Relaxed surfaces of Cu2SiTe3 (Pnma)

Miller indices refer to the conventional cell with roughly a = 6.9 Å, b = 12.5 Å, c = 7.3 Å. A slab's termination, or an adsorbate's site, needn't be the most stable one. Unless it was free, the lattice is the bulk crystal's, which may come from another functional.

A (010) slab (8 Cu, 4 Si and 12 Te atoms), relaxed in r2SCAN:
24
Lattice="6.9438 0 0 0 7.2848 0 0 0 24.7782" pbc="T T F"
Te 4.983 4.137 7.063
Te 1.511 6.79 7.063
Cu 2.63 4.64 7.763
Cu 6.102 6.287 7.763
Si 2.185 0.582 9.204
Te 4.832 0.614 9.235
Te 1.361 3.029 9.235
Si 5.657 3.06 9.204
Cu 2.363 4.327 11.192
Cu 5.835 6.6 11.192
Te 4.935 4.221 11.311
Te 1.463 6.706 11.311
Te 5.481 0.579 13.468
Te 2.009 3.064 13.468
Cu 1.109 0.685 13.586
Cu 4.581 2.958 13.586
Te 5.583 4.256 15.543
Te 2.111 6.671 15.543
Si 1.287 4.225 15.574
Si 4.759 6.702 15.574
Cu 0.842 0.998 17.015
Cu 4.314 2.644 17.015
Te 5.433 0.495 17.715
Te 1.961 3.147 17.715

A (100) slab (16 Cu, 8 Si and 24 Te atoms), relaxed in r2SCAN:
48
Lattice="7.2848 0 0 0 12.6999 0 0 0 25.9476" pbc="T T F"
Si 6.405 3.175 6.884
Te 0.451 9.525 7.527
Te 3.996 7.454 7.659
Te 3.996 11.595 7.659
Te 0.25 1.024 7.828
Te 0.25 5.326 7.828
Te 4.031 3.175 8.15
Si 2.794 9.525 8.424
Cu 2.709 0.912 8.552
Cu 2.709 5.438 8.552
Cu 6.39 7.623 8.57
Cu 6.39 11.427 8.57
Cu 0.733 1.122 10.333
Cu 0.733 5.228 10.333
Si 4.31 3.175 10.676
Te 6.733 7.403 11.132
Te 3.031 9.525 11.125
Te 6.733 11.647 11.132
Te 3.09 1.056 11.362
Te 6.802 3.175 11.389
Te 3.09 5.294 11.362
Si 0.587 9.525 11.906
Cu 4.34 7.495 11.994
Cu 4.34 11.555 11.994
Cu 2.944 1.145 13.953
Si 6.698 3.175 14.042
Cu 2.944 5.205 13.953
Te 4.195 7.406 14.586
Te 0.483 9.525 14.559
Te 4.195 11.644 14.586
Te 0.552 1.053 14.816
Te 4.254 3.175 14.823
Te 0.552 5.297 14.816
Si 2.975 9.525 15.271
Cu 6.552 7.472 15.614
Cu 6.552 11.578 15.614
Cu 0.894 1.273 17.378
Cu 0.894 5.077 17.378
Cu 4.575 7.261 17.395
Cu 4.575 11.788 17.395
Si 4.491 3.175 17.524
Te 3.254 9.525 17.798
Te 7.035 7.374 18.119
Te 7.035 11.676 18.119
Te 3.288 1.104 18.288
Te 3.288 5.245 18.288
Te 6.834 3.175 18.421
Si 0.88 9.525 19.064

A (102) slab (32 Cu, 16 Si and 48 Te atoms), relaxed in r2SCAN with the first 36 atoms held:
96
Lattice="12.6999 0 0 0 15.6823 0 0 0 27.3712" pbc="T T F"
Te 7.441 5.813 11.643
Te 11.609 5.813 11.643
Te 9.525 13.579 11.616
Te 3.175 6.338 11.931
Te 1.091 14.115 11.884
Te 5.259 14.115 11.884
Te 9.525 9.344 12.215
Te 7.441 1.568 12.261
Te 11.609 1.568 12.261
Te 3.175 2.104 12.53
Te 1.091 9.87 12.503
Te 5.259 9.87 12.503
Cu 1.179 0.651 13.199
Cu 5.171 0.651 13.199
Si 3.175 8.659 13.205
Cu 1.179 12.213 13.581
Cu 5.171 12.213 13.581
Si 9.525 1.678 13.657
Si 3.175 4.471 13.715
Cu 7.529 9.619 13.79
Cu 11.521 9.619 13.79
Cu 7.529 5.498 14.172
Cu 11.521 5.498 14.172
Si 9.525 13.173 14.166
Te 9.525 4.046 14.841
Te 7.441 11.962 14.868
Te 11.609 11.962 14.868
Te 1.091 4.581 15.11
Te 5.259 4.581 15.11
Te 3.175 12.488 15.157
Te 9.525 15.493 15.44
Te 7.441 7.717 15.487
Te 11.609 7.717 15.487
Te 1.091 0.336 15.728
Te 5.259 0.336 15.728
Te 3.175 8.253 15.756
Si 3.207 9.168 8.025
Te 11.944 0.145 8.261
Te 7.691 15.299 8.285
Te 9.392 7.435 8.417
Te 5.197 7.648 8.517
Cu 11.505 8.789 8.51
Si 9.671 1.013 8.57
Te 1.127 7.801 8.675
Cu 11.402 13.516 8.743
Cu 7.353 8.947 8.75
Te 3.55 0.239 8.868
Te 3.216 11.82 8.93
Te 9.465 3.396 8.96
Te 5.12 3.648 9.063
Te 1.002 3.647 9.173
Te 7.22 11.379 9.182
Cu 6.052 1.241 9.347
Te 11.588 11.161 9.298
Cu 4.924 9.966 9.84
Si 3.049 2.509 9.985
Cu 1.951 9.872 10.039
Cu 1.186 5.89 10.378
Cu 5.208 5.908 10.391
Si 9.354 11.208 10.429
Cu 7.341 3.415 10.471
Si 3.191 13.939 10.489
Cu 11.48 3.494 10.566
Cu 11.541 15.064 10.785
Si 9.521 7.065 10.876
Cu 7.494 15.077 10.861
Cu 5.206 6.755 16.51
Si 3.179 14.766 16.495
Cu 1.159 6.767 16.586
Cu 1.22 2.655 16.805
Cu 5.359 2.734 16.901
Si 9.509 7.892 16.883
Si 3.346 10.624 16.942
Cu 7.492 0.241 16.98
Cu 11.513 0.259 16.993
Cu 10.748 11.959 17.333
Si 9.651 3.64 17.386
Cu 7.775 11.866 17.532
Cu 6.647 4.908 18.024
Te 1.112 10.671 18.073
Te 11.698 2.503 18.198
Te 5.48 10.452 18.189
Te 7.58 2.501 18.308
Te 3.235 2.753 18.411
Te 9.484 10.011 18.441
Te 9.15 5.91 18.503
Cu 1.298 8.315 18.628
Cu 5.347 12.885 18.621
Te 11.573 14.03 18.696
Si 3.029 5.136 18.801
Cu 1.195 13.042 18.861
Te 7.503 14.184 18.855
Te 3.308 14.396 18.955
Te 0.756 6.004 19.11
Te 5.009 6.533 19.086
Si 9.493 12.663 19.346
